Relaxed crystal structures

Cu2ZnSnSe4 (I-42m), relaxed in HSE06:
{"group": "I-42m", "cell": {"a": 5.709, "c": 11.508}, "sites": [["Cu", "4d", 0, 0.5, 0.25], ["Zn", "2a", 0, 0, 0], ["Sn", "2b", 0, 0, 0.5], ["Se", "8i", 0.2441, 0.2441, 0.1318]]}

Cu2CdSiTe4 (I-4), relaxed in HSE06:
{"group": "I-4", "cell": {"a": 6.114, "c": 12.158}, "sites": [["Cu", "2a", 0, 0, 0], ["Cu", "2c", 0, 0.5, 0.25], ["Cd", "2d", 0, 0.5, 0.75], ["Si", "2b", 0, 0, 0.5], ["Te", "8g", 0.2413, 0.2728, 0.1175]]}

Cu2ZnSiTe4 (Pc), relaxed in HSE06:
{"group": "Pn", "cell": {"a": 8.474, "b": 7.304, "c": 6.97, "beta": 90.05}, "sites": [["Cu", "2a", 0.25, 0.3299, 0], ["Cu", "2a", -0.0017, 0.8453, -0.0055], ["Zn", "2a", 0.7444, 0.3254, -0.0032], ["Si", "2a", 0.4978, 0.8282, -0.0059], ["Te", "2a", 0.2447, 0.3287, 0.3714], ["Te", "2a", 0.7507, 0.3336, 0.3796], ["Te", "2a", 0.9917, 0.8475, 0.3678], ["Te", "2a", 0.5032, 0.8256, 0.3582]]}

Cu2ZnSiSe4 (I-4), relaxed in HSE06:
{"group": "I-4", "cell": {"a": 5.608, "c": 10.954}, "sites": [["Cu", "2a", 0, 0, 0], ["Cu", "2c", 0, 0.5, 0.25], ["Zn", "2d", 0, 0.5, 0.75], ["Si", "2b", 0, 0, 0.5], ["Se", "8g", 0.2598, 0.2654, 0.1201]]}

Cu2ZnSiTe4 (Pna21), relaxed in HSE06:
{"group": "Pna2_1", "cell": {"a": 14.62, "b": 8.47, "c": 6.973}, "sites": [["Cu", "4a", 0.165, 0.0004, 0], ["Cu", "4a", 0.4232, 0.7509, 0.9937], ["Zn", "4a", 0.1633, 0.4952, 0.9951], ["Si", "4a", 0.4146, 0.2471, 0.9931], ["Te", "4a", 0.1634, 0.9954, 0.3713], ["Te", "4a", 0.1673, 0.501, 0.3782], ["Te", "4a", 0.4232, 0.7425, 0.3673], ["Te", "4a", 0.4126, 0.2538, 0.3575]]}
